Relaxed structures from a DFT study of the ligand transfer F* + Hacac → acac* + HF, which hands acac to a top Al atom (originally bonded to 2 O and 2 F) on amorphous Al2O3 with 7.2 F per nm²

They can include metastable forms and reference structures, such as a clean host or a free molecule. Learned potentials proposed many of the starting structures, and made any amorphous part.

A slab (Al36C5F8H14O55), relaxed in r2SCAN+rVV10 with the first 52 atoms held:
118
Lattice="10.3634 0 0 -0.0736 10.699 0 0 0 27.5" pbc="T T F"
H 0.559 4.656 6
H 9.607 0.713 6.199
H 5.632 10.403 6.731
O 0.467 5.129 6.829
O 9.748 10.666 6.761
H 9.216 6.821 7.071
O 5.081 10.394 7.52
H 5.85 3.325 7.611
H 1.074 0.032 7.696
O 8.667 6.339 7.703
O 9.895 2.857 7.856
O 7.309 9.059 7.923
O 7.394 1.112 8.008
O 5.21 2.731 8.013
O 2.407 3.369 8.13
Al 9.449 4.684 8.081
Al 1.776 5.05 8.104
O 2.843 6.349 8.106
Al 8.641 10.293 8.097
O 1.708 0.529 8.281
Al 1.059 2.227 8.485
Al 5.694 1.061 8.626
O 7.882 4.029 8.639
O 9.609 8.793 8.656
Al 8.473 2.212 8.85
Al 5.698 9.097 8.78
Al 8.071 7.672 8.858
O 3.776 9.044 9.201
Al 3.864 3.176 9.336
O 0.419 4.942 9.326
O 9.387 0.712 9.424
Al 3.141 7.388 9.432
O 4.031 1.361 9.509
O 6.329 7.542 9.528
Al 2.936 10.63 9.5
O 5.972 10.427 9.972
Al 6.879 4.149 10.114
O 0.801 2.328 10.245
O 5.134 4.168 10.174
Al 10.305 8.272 10.16
O 1.593 7.613 10.329
O 9.011 7.104 10.36
O 7.605 2.534 10.503
O 2.728 4.054 10.619
Al 0.226 0.58 10.739
O 4.096 6.629 10.674
Al 0.954 4.024 10.781
O 1.936 10.629 10.955
O 7.274 5.504 11.122
Al 5.875 6.843 11.183
O 9.971 9.604 11.252
Al 4.009 4.947 11.604
Al 5.921 10.107 11.646
Al 8.881 5.89 11.707
O 10.039 4.489 11.911
Al 1.986 7.351 12.037
Al 8.091 1.858 12.079
O 9.801 1.291 12.233
O 6.337 8.444 12.204
O 2.376 5.761 12.428
O 6.972 0.565 12.545
O 5.29 5.869 12.572
O 4.447 10.568 12.567
O 0.329 7.524 12.72
Al 2.605 10.447 12.684
Al 10.045 9.202 12.946
O 2.815 8.565 13.04
O 2.366 1.539 13.203
O 8.032 3.174 13.235
O 3.715 3.953 13.165
O 8.724 5.895 13.529
Al 0.631 1.306 13.591
O 0.92 10.265 13.583
Al 9.593 4.163 13.778
Al 5.544 0.529 13.915
Al 7.033 8.539 13.906
O 8.753 8.684 13.933
O 5.486 2.278 14.036
Al 2.455 4.954 14.03
Al 3.664 2.45 14.069
Al 5.244 5.915 14.28
Al 10.175 6.769 14.298
O 0.705 5.197 14.393
O 10.34 2.592 14.544
Al 6.906 3.154 14.619
Al 2.896 7.918 14.708
O 3.548 6.266 14.794
O 6.507 7.117 14.784
O 6.498 10.05 14.798
F 3.998 0.762 14.94
O 6.209 4.694 15.078
F 1.2 7.707 15.16
F 2.745 3.453 15.255
Al 7.686 5.776 15.426
O 8.653 4.217 15.466
F 9.424 0.259 15.552
O 7.579 1.896 15.748
F 3.695 8.927 15.724
F 9.195 6.807 15.783
Al 7.744 0.132 15.908
Al 9.251 2.598 15.958
O 7.207 6.1 17.203
H 5.971 7.251 17.321
F 7.487 10.187 17.424
F 9.854 2.453 17.488
H 9.789 5.616 17.799
O 5.554 7.935 17.905
C 7.84 6.272 18.312
H 8.8 4.392 18.551
C 9.05 5.456 18.586
C 6.275 8.028 18.986
C 7.37 7.21 19.236
H 6.108 10.05 19.452
H 9.488 5.694 19.552
C 5.837 9.095 19.911
H 4.752 9.077 20.015
H 7.908 7.346 20.161
H 6.317 9.012 20.882

A slab (Al36C5F8H14O55), relaxed in r2SCAN+rVV10 with the first 52 atoms held:
118
Lattice="10.3634 0 0 -0.0736 10.699 0 0 0 27.5" pbc="T T F"
H 0.559 4.656 6
H 9.607 0.713 6.199
H 5.632 10.403 6.731
O 0.467 5.129 6.829
O 9.748 10.666 6.761
H 9.216 6.821 7.071
O 5.081 10.394 7.52
H 5.85 3.325 7.611
H 1.074 0.032 7.696
O 8.667 6.339 7.703
O 9.895 2.857 7.856
O 7.309 9.059 7.923
O 7.394 1.112 8.008
O 5.21 2.731 8.013
O 2.407 3.369 8.13
Al 9.449 4.684 8.081
Al 1.776 5.05 8.104
O 2.843 6.349 8.106
Al 8.641 10.293 8.097
O 1.708 0.529 8.281
Al 1.059 2.227 8.485
Al 5.694 1.061 8.626
O 7.882 4.029 8.639
O 9.609 8.793 8.656
Al 8.473 2.212 8.85
Al 5.698 9.097 8.78
Al 8.071 7.672 8.858
O 3.776 9.044 9.201
Al 3.864 3.176 9.336
O 0.419 4.942 9.326
O 9.387 0.712 9.424
Al 3.141 7.388 9.432
O 4.031 1.361 9.509
O 6.329 7.542 9.528
Al 2.936 10.63 9.5
O 5.972 10.427 9.972
Al 6.879 4.149 10.114
O 0.801 2.328 10.245
O 5.134 4.168 10.174
Al 10.305 8.272 10.16
O 1.593 7.613 10.329
O 9.011 7.104 10.36
O 7.605 2.534 10.503
O 2.728 4.054 10.619
Al 0.226 0.58 10.739
O 4.096 6.629 10.674
Al 0.954 4.024 10.781
O 1.936 10.629 10.955
O 7.274 5.504 11.122
Al 5.875 6.843 11.183
O 9.971 9.604 11.252
Al 4.009 4.947 11.604
Al 5.923 10.115 11.649
Al 8.882 5.898 11.704
O 10.041 4.503 11.905
Al 1.99 7.345 12.039
Al 8.103 1.861 12.077
O 9.801 1.276 12.247
O 6.345 8.445 12.202
O 2.38 5.751 12.423
O 6.972 0.576 12.548
O 5.286 5.869 12.569
O 4.447 10.572 12.573
O 0.331 7.512 12.716
Al 2.597 10.451 12.688
Al 10.054 9.184 12.935
O 2.841 8.544 13.046
O 8.041 3.188 13.225
O 3.707 3.941 13.179
O 2.334 1.516 13.275
O 8.715 5.91 13.521
O 0.954 10.216 13.547
Al 0.562 1.247 13.677
Al 9.601 4.197 13.756
Al 5.539 0.515 13.931
Al 7.04 8.512 13.896
O 8.77 8.641 13.941
Al 2.438 4.955 14.029
O 5.486 2.261 14.08
Al 3.651 2.437 14.088
Al 5.226 5.901 14.273
Al 10.136 6.804 14.318
O 0.696 5.241 14.401
O 0.011 2.673 14.527
Al 6.926 3.142 14.607
Al 2.88 7.908 14.713
O 3.535 6.255 14.8
O 6.485 7.113 14.793
O 6.538 10.044 14.78
F 9.54 0.309 15.04
F 4.013 0.721 14.967
O 6.205 4.679 15.042
F 1.18 7.735 15.171
F 2.768 3.455 15.295
O 8.642 4.268 15.478
Al 7.657 5.798 15.454
Al 7.936 0.132 15.7
O 7.702 1.889 15.705
F 9.137 6.815 15.814
F 3.696 8.872 15.771
Al 9.311 2.716 15.959
H 5.646 8.272 16.97
F 8.033 10.114 17.174
O 7.097 5.802 17.257
F 9.998 2.402 17.421
H 6.648 4.196 17.512
H 3.248 3.155 17.726
O 5.944 3.551 17.793
C 6.096 6.398 17.817
C 6.088 7.875 17.891
H 7.101 8.268 17.957
C 4.947 4.272 18.246
C 5.019 5.653 18.323
C 3.755 3.491 18.637
H 5.477 8.228 18.719
H 4.185 6.185 18.756
H 4.052 2.599 19.189
H 3.055 4.085 19.218

A slab (Al36C5F8H14O55), relaxed in r2SCAN+rVV10 with the first 52 atoms held:
118
Lattice="10.3634 0 0 -0.0736 10.699 0 0 0 27.5" pbc="T T F"
H 0.559 4.656 6
H 9.607 0.713 6.199
H 5.632 10.403 6.731
O 0.467 5.129 6.829
O 9.748 10.666 6.761
H 9.216 6.821 7.071
O 5.081 10.394 7.52
H 5.85 3.325 7.611
H 1.074 0.032 7.696
O 8.667 6.339 7.703
O 9.895 2.857 7.856
O 7.309 9.059 7.923
O 7.394 1.112 8.008
O 5.21 2.731 8.013
O 2.407 3.369 8.13
Al 9.449 4.684 8.081
Al 1.776 5.05 8.104
O 2.843 6.349 8.106
Al 8.641 10.293 8.097
O 1.708 0.529 8.281
Al 1.059 2.227 8.485
Al 5.694 1.061 8.626
O 7.882 4.029 8.639
O 9.609 8.793 8.656
Al 8.473 2.212 8.85
Al 5.698 9.097 8.78
Al 8.071 7.672 8.858
O 3.776 9.044 9.201
Al 3.864 3.176 9.336
O 0.419 4.942 9.326
O 9.387 0.712 9.424
Al 3.141 7.388 9.432
O 4.031 1.361 9.509
O 6.329 7.542 9.528
Al 2.936 10.63 9.5
O 5.972 10.427 9.972
Al 6.879 4.149 10.114
O 0.801 2.328 10.245
O 5.134 4.168 10.174
Al 10.305 8.272 10.16
O 1.593 7.613 10.329
O 9.011 7.104 10.36
O 7.605 2.534 10.503
O 2.728 4.054 10.619
Al 0.226 0.58 10.739
O 4.096 6.629 10.674
Al 0.954 4.024 10.781
O 1.936 10.629 10.955
O 7.274 5.504 11.122
Al 5.875 6.843 11.183
O 9.971 9.604 11.252
Al 4.009 4.947 11.604
Al 5.915 10.117 11.646
Al 8.881 5.89 11.699
O 10.033 4.487 11.904
Al 1.998 7.351 12.039
Al 8.092 1.866 12.083
O 9.794 1.282 12.246
O 6.33 8.448 12.198
O 2.375 5.753 12.419
O 6.959 0.583 12.545
O 5.293 5.862 12.57
O 4.44 10.582 12.564
O 0.338 7.523 12.715
Al 2.596 10.456 12.689
Al 10.048 9.194 12.939
O 2.834 8.557 13.055
O 2.337 1.533 13.245
O 8.021 3.183 13.242
O 3.717 3.943 13.169
O 8.721 5.901 13.515
Al 0.584 1.273 13.648
O 0.938 10.238 13.564
Al 9.589 4.179 13.763
Al 5.536 0.529 13.92
Al 7.029 8.524 13.891
O 8.754 8.658 13.922
Al 2.446 4.95 14.025
O 5.481 2.272 14.101
Al 3.648 2.445 14.086
Al 5.235 5.904 14.277
Al 10.16 6.779 14.291
O 0.698 5.215 14.388
O -0.017 2.64 14.541
Al 6.917 3.154 14.645
Al 2.884 7.907 14.719
O 3.539 6.26 14.778
O 6.498 7.112 14.776
O 6.512 10.048 14.775
F 3.991 0.719 14.941
O 6.195 4.694 15.112
F 9.499 0.26 15.22
F 1.183 7.715 15.168
F 2.742 3.461 15.266
O 8.637 4.252 15.474
Al 7.669 5.798 15.454
O 7.658 1.884 15.746
Al 7.865 0.116 15.771
F 9.171 6.814 15.78
F 3.642 8.882 15.811
Al 9.284 2.683 15.975
O 7.153 6.053 17.242
F 7.823 10.045 17.237
H 5.486 5.971 17.3
F 9.945 2.412 17.457
O 4.647 6.391 17.627
H 9.127 8.1 17.918
C 7.388 6.939 18.15
H 3.489 8.761 18.168
H 9.442 6.41 18.343
C 4.998 7.348 18.45
C 8.789 7.259 18.53
C 6.321 7.596 18.774
C 3.867 8.136 18.983
H 3.057 7.472 19.288
H 6.541 8.373 19.489
H 8.839 7.57 19.572
H 4.172 8.771 19.81

A slab (Al36C5F7H13O55), relaxed in r2SCAN+rVV10 with the first 52 atoms held:
116
Lattice="10.3634 0 0 -0.0736 10.699 0 0 0 27.5" pbc="T T F"
H 0.559 4.656 6
H 9.607 0.713 6.199
H 5.632 10.403 6.731
O 0.467 5.129 6.829
O 9.748 10.666 6.761
H 9.216 6.821 7.071
O 5.081 10.394 7.52
H 5.85 3.325 7.611
H 1.074 0.032 7.696
O 8.667 6.339 7.703
O 9.895 2.857 7.856
O 7.309 9.059 7.923
O 7.394 1.112 8.008
O 5.21 2.731 8.013
O 2.407 3.369 8.13
Al 9.449 4.684 8.081
Al 1.776 5.05 8.104
O 2.843 6.349 8.106
Al 8.641 10.293 8.097
O 1.708 0.529 8.281
Al 1.059 2.227 8.485
Al 5.694 1.061 8.626
O 7.882 4.029 8.639
O 9.609 8.793 8.656
Al 8.473 2.212 8.85
Al 5.698 9.097 8.78
Al 8.071 7.672 8.858
O 3.776 9.044 9.201
Al 3.864 3.176 9.336
O 0.419 4.942 9.326
O 9.387 0.712 9.424
Al 3.141 7.388 9.432
O 4.031 1.361 9.509
O 6.329 7.542 9.528
Al 2.936 10.63 9.5
O 5.972 10.427 9.972
Al 6.879 4.149 10.114
O 0.801 2.328 10.245
O 5.134 4.168 10.174
Al 10.305 8.272 10.16
O 1.593 7.613 10.329
O 9.011 7.104 10.36
O 7.605 2.534 10.503
O 2.728 4.054 10.619
Al 0.226 0.58 10.739
O 4.096 6.629 10.674
Al 0.954 4.024 10.781
O 1.936 10.629 10.955
O 7.274 5.504 11.122
Al 5.875 6.843 11.183
O 9.971 9.604 11.252
Al 4.009 4.947 11.604
Al 5.928 10.095 11.649
Al 8.891 5.875 11.68
O 10.041 4.482 11.915
Al 1.979 7.354 12.04
Al 8.087 1.851 12.072
O 9.804 1.296 12.222
O 6.367 8.442 12.217
O 2.359 5.762 12.42
O 6.987 0.548 12.538
O 5.282 5.882 12.58
O 4.454 10.558 12.571
O 0.321 7.515 12.713
Al 2.616 10.454 12.685
Al 10.05 9.197 12.946
O 2.788 8.574 13.063
O 2.37 1.546 13.177
O 8.014 3.184 13.192
O 3.696 3.981 13.173
O 8.692 5.9 13.494
Al 0.642 1.32 13.565
O 0.902 10.278 13.602
Al 9.598 4.105 13.791
Al 5.57 0.548 13.913
Al 7.058 8.574 13.943
O 5.466 2.301 13.951
Al 2.416 4.963 14.029
O 8.802 8.616 13.969
Al 3.661 2.462 14.052
Al 5.188 5.95 14.289
Al 10.126 6.807 14.311
O 0.66 5.213 14.384
O 10.309 2.543 14.557
Al 6.886 3.156 14.595
Al 2.83 7.94 14.737
O 3.497 6.294 14.8
O 6.512 7.115 14.773
O 6.487 10.052 14.803
F 3.998 0.788 14.93
O 6.181 4.72 15.052
Al 7.71 5.73 15.078
F 2.708 3.453 15.233
F 1.128 7.721 15.184
O 8.586 4.168 15.39
O 7.462 1.907 15.701
F 9.066 6.702 15.794
F 3.579 8.949 15.794
F 9.262 0.488 16.007
Al 9.171 2.459 15.973
Al 7.461 0.153 16.198
O 7.862 9.372 17.163
O 6.014 0.476 17.266
H 3.404 0.197 17.512
F 9.735 2.669 17.516
H 8.507 7.077 17.949
C 7.124 8.707 17.98
C 5.294 10.321 17.972
C 5.832 9.086 18.337
C 4.01 0.046 18.408
C 7.758 7.509 18.609
H 4.077 1.009 18.918
H 7.021 6.765 18.907
H 5.259 8.438 18.983
H 3.456 10.012 19.052
H 8.279 7.837 19.514
